Relaxed structures from a DFT study of rutile TiO2 with 2 Al for Ti and 1 O vacancy in 8 formula units; lowest arrangement found, (100) film at -1% biaxial strain

They can include metastable forms, forms that only their symmetry keeps from distorting, and reference structures, such as a clean host or a free molecule. Many lattices were held, and may come from another functional. Learned potentials proposed many of the starting structures, and made any amorphous part.

A crystal, started in the rutile structure (2 Al, 15 O and 6 Ti atoms), relaxed in PBEsol while clamped as a (100) film:
23
Lattice="4.6772 4.5741 0.0321 4.5271 -4.4314 0.0006 -4.6225 -0.0917 -5.8535" pbc="T T T"
O -1.478 -1.408 -5.819
O 3.122 -1.338 -5.756
Ti -0.151 -0.137 -5.778
Ti 4.501 -0.023 -5.79
O 1.337 -3.156 -5.709
Al 2.226 2.178 -4.589
O 3.696 0.995 -4.383
O 0.97 3.585 -4.384
Al 2.259 -2.22 -4.279
O 0.864 -0.89 -4.304
O -0.883 0.873 -4.298
O 1.648 1.579 -2.955
O 1.352 -3.145 -2.944
O 3.164 -1.296 -2.922
Ti 4.512 0 -2.912
Ti 0.33 0.314 -2.938
O 3.688 -3.562 -1.516
Ti 2.142 -2.345 -1.523
O 0.866 -0.844 -1.51
O 5.489 -0.833 -1.443
O 3.712 0.991 -1.444
Ti 2.239 2.198 -1.159
O 5.999 1.404 -0.043

A crystal, started in the rutile structure (2 Al, 15 O and 6 Ti atoms), relaxed in r2SCAN+rVV10 while clamped as a (100) film:
23
Lattice="4.6545 4.552 0.0346 4.5203 -4.4249 0.0008 -4.6091 -0.0852 -5.8665" pbc="T T T"
O -1.475 -1.404 -5.836
O 3.112 -1.341 -5.752
Ti -0.144 -0.132 -5.79
Ti 4.489 -0.031 -5.797
O 1.341 -3.148 -5.726
Al 2.216 2.169 -4.595
O 3.681 0.994 -4.388
O 0.967 3.569 -4.389
Al 2.252 -2.221 -4.289
O 0.856 -0.901 -4.313
O -0.892 0.865 -4.307
O 1.353 -3.138 -2.953
O 1.636 1.568 -2.965
O 3.151 -1.3 -2.931
Ti 4.505 0.001 -2.922
Ti 0.319 0.303 -2.948
O 3.676 -3.565 -1.517
Ti 2.144 -2.336 -1.525
O 0.856 -0.85 -1.511
O 5.477 -0.838 -1.446
O 3.702 0.989 -1.448
Ti 2.235 2.194 -1.167
O 5.978 1.39 -0.028

A crystal, started in the rutile structure (2 Al, 15 O and 6 Ti atoms), relaxed in LDA while clamped as a (100) film:
23
Lattice="4.6248 4.5219 0.029 4.4932 -4.3958 0.0007 -4.5772 -0.0813 -5.8112" pbc="T T T"
O -1.464 -1.391 -5.793
Ti 4.465 -0.025 -5.753
O 1.328 -3.135 -5.665
O 3.094 -1.327 -5.708
Ti -0.133 -0.119 -5.743
Al 2.205 2.157 -4.557
O 3.661 0.988 -4.352
O 0.958 3.546 -4.352
O 0.855 -0.891 -4.275
O -0.881 0.866 -4.268
Al 2.24 -2.205 -4.248
O 1.341 -3.122 -2.92
O 3.134 -1.286 -2.898
Ti 4.487 0.01 -2.897
Ti 0.321 0.304 -2.919
O 1.631 1.559 -2.934
O 3.657 -3.536 -1.504
Ti 2.143 -2.309 -1.51
O 0.852 -0.844 -1.498
O 5.44 -0.836 -1.435
O 3.677 0.982 -1.435
Ti 2.214 2.172 -1.155
O 5.935 1.372 -0.043
